Relaxed structures: Pnma GeS(001) on I41/a HfGeO4(001)

2 cells of GeS(001) on 3 of HfGeO4(001), with [010] along [110]; the film is strained by −2.3% and −4.9% in the plane and +4.2% along its normal. The learned potential PET-MAD placed the film on the substrate, for up to three pairs of terminations. DFT then relaxed up to 6 Å on each side of the interface, with the rest of the substrate held and the rest of the film rigid, and the same atoms of each slab alone.

The interface (61 Ge, 21 Hf, 84 O and 40 S atoms), relaxed in r2SCAN+rVV10:
206
Lattice="4.8456 4.8456 0 -9.6912 4.8456 0 0 0 56" pbc="T T F"
O 1.048 1.24 6.804
O -5.896 3.604 6.804
O -1.05 3.604 6.804
O -3.797 6.085 6.804
O 1.049 6.085 6.804
O -5.896 8.45 6.804
Ge -4.845 4.843 7.523
Ge 0 4.843 7.523
Ge -4.845 9.689 7.523
Hf -2.424 2.421 7.779
Hf 2.422 2.421 7.779
Hf -2.424 7.267 7.779
O -1.242 0.878 8.473
O -3.602 3.966 8.473
O 1.244 3.966 8.473
O -6.088 5.724 8.473
O -1.242 5.724 8.473
O -3.602 8.812 8.473
O 1.32 1.579 9.495
O -6.166 3.266 9.495
O -1.321 3.266 9.495
O -3.525 6.425 9.495
O 1.32 6.425 9.495
O -6.166 8.111 9.495
Ge -4.846 2.422 10.312
Ge 0 2.422 10.312
Hf -7.268 4.844 10.307
Hf -2.423 4.844 10.307
Hf 2.423 4.844 10.307
Ge -4.846 7.268 10.312
O -0.841 1.115 11.162
O -4.003 3.731 11.162
O 0.842 3.731 11.162
O -5.686 5.961 11.162
O -0.841 5.961 11.162
O -4.003 8.576 11.162
O -6.43 3.724 12.076
O -1.584 3.724 12.076
O 3.261 3.724 12.076
O -8.107 5.968 12.076
O -3.261 5.967 12.076
O 1.584 5.968 12.076
Hf 0 0 12.94
Ge -2.423 2.423 12.94
Ge 2.423 2.423 12.94
Hf -4.846 4.846 12.94
Hf 0 4.846 12.94
Ge -2.423 7.268 12.94
O -1.122 1.584 13.803
O -3.724 3.261 13.803
O 1.122 3.261 13.803
O -5.967 6.43 13.803
O -1.122 6.43 13.803
O -3.724 8.107 13.803
O -5.967 4.007 14.69
O -1.122 4.007 14.69
O 3.724 4.007 14.69
O -8.569 5.684 14.69
O -3.724 5.684 14.69
O 1.122 5.684 14.69
Hf -4.846 2.423 15.553
Hf 0 2.423 15.553
Ge -7.268 4.846 15.553
Ge -2.423 4.846 15.553
Ge 2.423 4.846 15.553
Hf -4.846 7.268 15.553
O -1.584 1.301 16.416
O -3.261 3.545 16.416
O 1.584 3.545 16.416
O -6.43 6.147 16.416
O -1.584 6.147 16.416
O -3.261 8.39 16.416
O 0.839 1.301 17.303
O -5.684 3.545 17.303
O -0.839 3.545 17.303
O -4.007 6.147 17.303
O 0.839 6.147 17.303
O -5.684 8.39 17.303
Ge 0 0 18.166
Hf -2.423 2.423 18.166
Hf 2.423 2.423 18.166
Ge -4.846 4.846 18.166
Ge 0 4.846 18.166
Hf -2.423 7.268 18.166
O -1.299 0.836 19.025
O -3.542 4.01 19.018
O 1.303 4.011 19.021
O -6.152 5.678 19.016
O -1.302 5.681 19.02
O -3.547 8.854 19.026
O 1.303 1.583 19.942
O -6.151 3.261 19.936
O -1.301 3.26 19.944
O -3.542 6.432 19.938
O 1.309 6.427 19.939
O -6.148 8.11 19.938
Ge -0.002 2.413 20.805
Hf -7.276 4.844 20.794
Hf -2.42 4.847 20.788
Hf 2.431 4.845 20.799
Ge -4.841 7.279 20.798
Ge 0 7.265 20.787
O -0.842 1.098 21.634
O -3.999 3.739 21.602
O 0.845 3.737 21.622
O -5.688 5.949 21.601
O -0.836 5.942 21.606
O -4 8.589 21.635
O -6.373 3.652 22.61
O -1.558 3.69 22.617
O 3.312 3.668 22.606
O -8.146 6.012 22.611
O -3.287 6.011 22.605
O 1.524 6.035 22.626
Hf -4.839 4.843 23.309
Hf -0.004 4.848 23.331
Hf -4.841 9.686 23.399
Ge -7.246 7.254 23.532
Ge -2.464 2.46 23.561
Ge -2.398 7.246 23.555
O -1.225 1.452 24.291
O -3.688 3.49 24.308
O 1.213 3.463 24.303
O -6.01 6.206 24.277
O -1.167 6.212 24.299
O -3.62 8.253 24.317
Ge 0.944 1.367 26.07
Ge 3.491 3.912 26.082
S -0.528 2.957 27.069
S 1.887 5.39 27.066
S -6.887 6.902 27.357
S -4.463 9.31 27.575
Ge -5.13 5.141 27.775
Ge -2.721 7.569 27.792
Ge -1.505 1.509 28.733
Ge 0.964 3.892 28.719
S -3.157 3.165 29.366
S -6.534 4.141 29.401
S -0.715 5.564 29.368
S -4.131 6.537 29.408
Ge -8.247 5.848 30.121
Ge -5.84 8.252 30.119
Ge -2.159 4.598 31.006
Ge 0.254 7.01 31.003
S -6.793 6.798 31.745
S -4.373 9.224 31.709
S -0.518 2.943 31.795
S 1.906 5.368 31.795
Ge -5.136 5.139 32.391
Ge -2.713 7.561 32.391
Ge -1.504 1.507 33.423
Ge 0.918 3.93 33.423
S -6.571 4.156 34.016
S -4.148 6.579 34.016
S -3.168 3.179 34.097
S -0.745 5.602 34.097
Ge -8.236 5.826 34.683
Ge -5.813 8.248 34.683
Ge -2.178 4.613 35.721
Ge 0.245 7.036 35.721
S -6.8 6.811 36.307
S -4.377 9.234 36.307
S -0.513 2.943 36.389
S 1.91 5.365 36.389
Ge -5.136 5.139 36.983
Ge -2.713 7.561 36.983
Ge -1.504 1.507 38.015
Ge 0.918 3.93 38.015
S -6.571 4.156 38.608
S -4.148 6.579 38.608
S -3.168 3.179 38.689
S -0.745 5.602 38.689
Ge -8.236 5.826 39.275
Ge -5.813 8.248 39.275
Ge -2.178 4.613 40.313
Ge 0.245 7.036 40.313
S -6.8 6.811 40.9
S -4.377 9.234 40.9
S -0.513 2.943 40.982
S 1.91 5.365 40.982
Ge -5.136 5.139 41.576
Ge -2.713 7.561 41.576
Ge -1.504 1.507 42.608
Ge 0.918 3.93 42.608
S -6.571 4.156 43.201
S -4.148 6.579 43.201
S -3.163 3.174 43.327
S -0.74 5.597 43.327
Ge -8.22 5.809 43.955
Ge -5.797 8.232 43.955
Ge -2.192 4.626 44.949
Ge 0.23 7.049 44.949
S -6.768 6.781 45.572
S -4.346 9.204 45.572
S -0.515 2.948 45.671
S 1.908 5.371 45.671
Ge -5.087 5.099 46.219
Ge -2.664 7.522 46.219
Ge -1.473 1.484 47.279
Ge 0.95 3.907 47.279
S -3.203 3.218 47.84
S -6.584 4.174 47.826
S -0.78 5.641 47.84
S -4.161 6.596 47.826
Ge -5.119 2.714 49.15
Ge -2.696 5.136 49.15

The strained slab of Pnma GeS(001) alone (40 Ge and 40 S atoms), relaxed in r2SCAN+rVV10:
80
Lattice="4.8456 4.8456 0 -9.6912 4.8456 0 0 0 38.4" pbc="T T F"
Ge 0.964 1.471 7.599
Ge 3.387 3.894 7.6
S -0.533 2.964 8.841
S 1.889 5.387 8.841
S -6.842 6.854 8.931
S -4.418 9.277 8.931
Ge -5.1 5.109 9.465
Ge -2.678 7.532 9.465
Ge -1.466 1.474 10.465
Ge 0.957 3.897 10.464
S -3.136 3.142 11.115
S -6.545 4.131 11.067
S -0.714 5.565 11.115
S -4.121 6.553 11.067
Ge -8.247 5.83 11.774
Ge -5.824 8.253 11.773
Ge -2.156 4.585 12.743
Ge 0.266 7.007 12.743
S -6.79 6.796 13.387
S -4.367 9.219 13.387
S -0.508 2.933 13.497
S 1.915 5.356 13.497
Ge -5.136 5.136 14.094
Ge -2.713 7.559 14.094
Ge -1.504 1.504 15.126
Ge 0.919 3.927 15.126
S -6.57 4.154 15.719
S -4.148 6.576 15.719
S -3.168 3.177 15.8
S -0.745 5.6 15.8
Ge -8.236 5.823 16.386
Ge -5.813 8.246 16.386
Ge -2.178 4.611 17.424
Ge 0.245 7.034 17.424
S -6.799 6.809 18.01
S -4.376 9.232 18.01
S -0.513 2.94 18.092
S 1.91 5.363 18.092
Ge -5.136 5.136 18.686
Ge -2.713 7.559 18.686
Ge -1.504 1.504 19.718
Ge 0.919 3.927 19.718
S -6.57 4.154 20.311
S -4.148 6.576 20.311
S -3.168 3.177 20.392
S -0.745 5.6 20.392
Ge -8.236 5.823 20.978
Ge -5.813 8.246 20.978
Ge -2.178 4.611 22.016
Ge 0.245 7.034 22.016
S -6.799 6.809 22.602
S -4.376 9.232 22.602
S -0.513 2.94 22.685
S 1.91 5.363 22.685
Ge -5.136 5.136 23.279
Ge -2.713 7.559 23.279
Ge -1.504 1.504 24.311
Ge 0.919 3.927 24.311
S -6.57 4.154 24.904
S -4.148 6.576 24.904
S -3.162 3.171 25.03
S -0.739 5.594 25.03
Ge -8.219 5.807 25.658
Ge -5.797 8.229 25.658
Ge -2.192 4.624 26.651
Ge 0.231 7.046 26.651
S -6.768 6.778 27.275
S -4.345 9.201 27.275
S -0.514 2.946 27.374
S 1.909 5.369 27.374
Ge -5.087 5.096 27.922
Ge -2.664 7.519 27.922
Ge -1.473 1.482 28.982
Ge 0.95 3.905 28.982
S -3.202 3.216 29.542
S -6.583 4.171 29.529
S -0.78 5.638 29.542
S -4.16 6.594 29.529
Ge -5.118 2.711 30.853
Ge -2.695 5.134 30.853
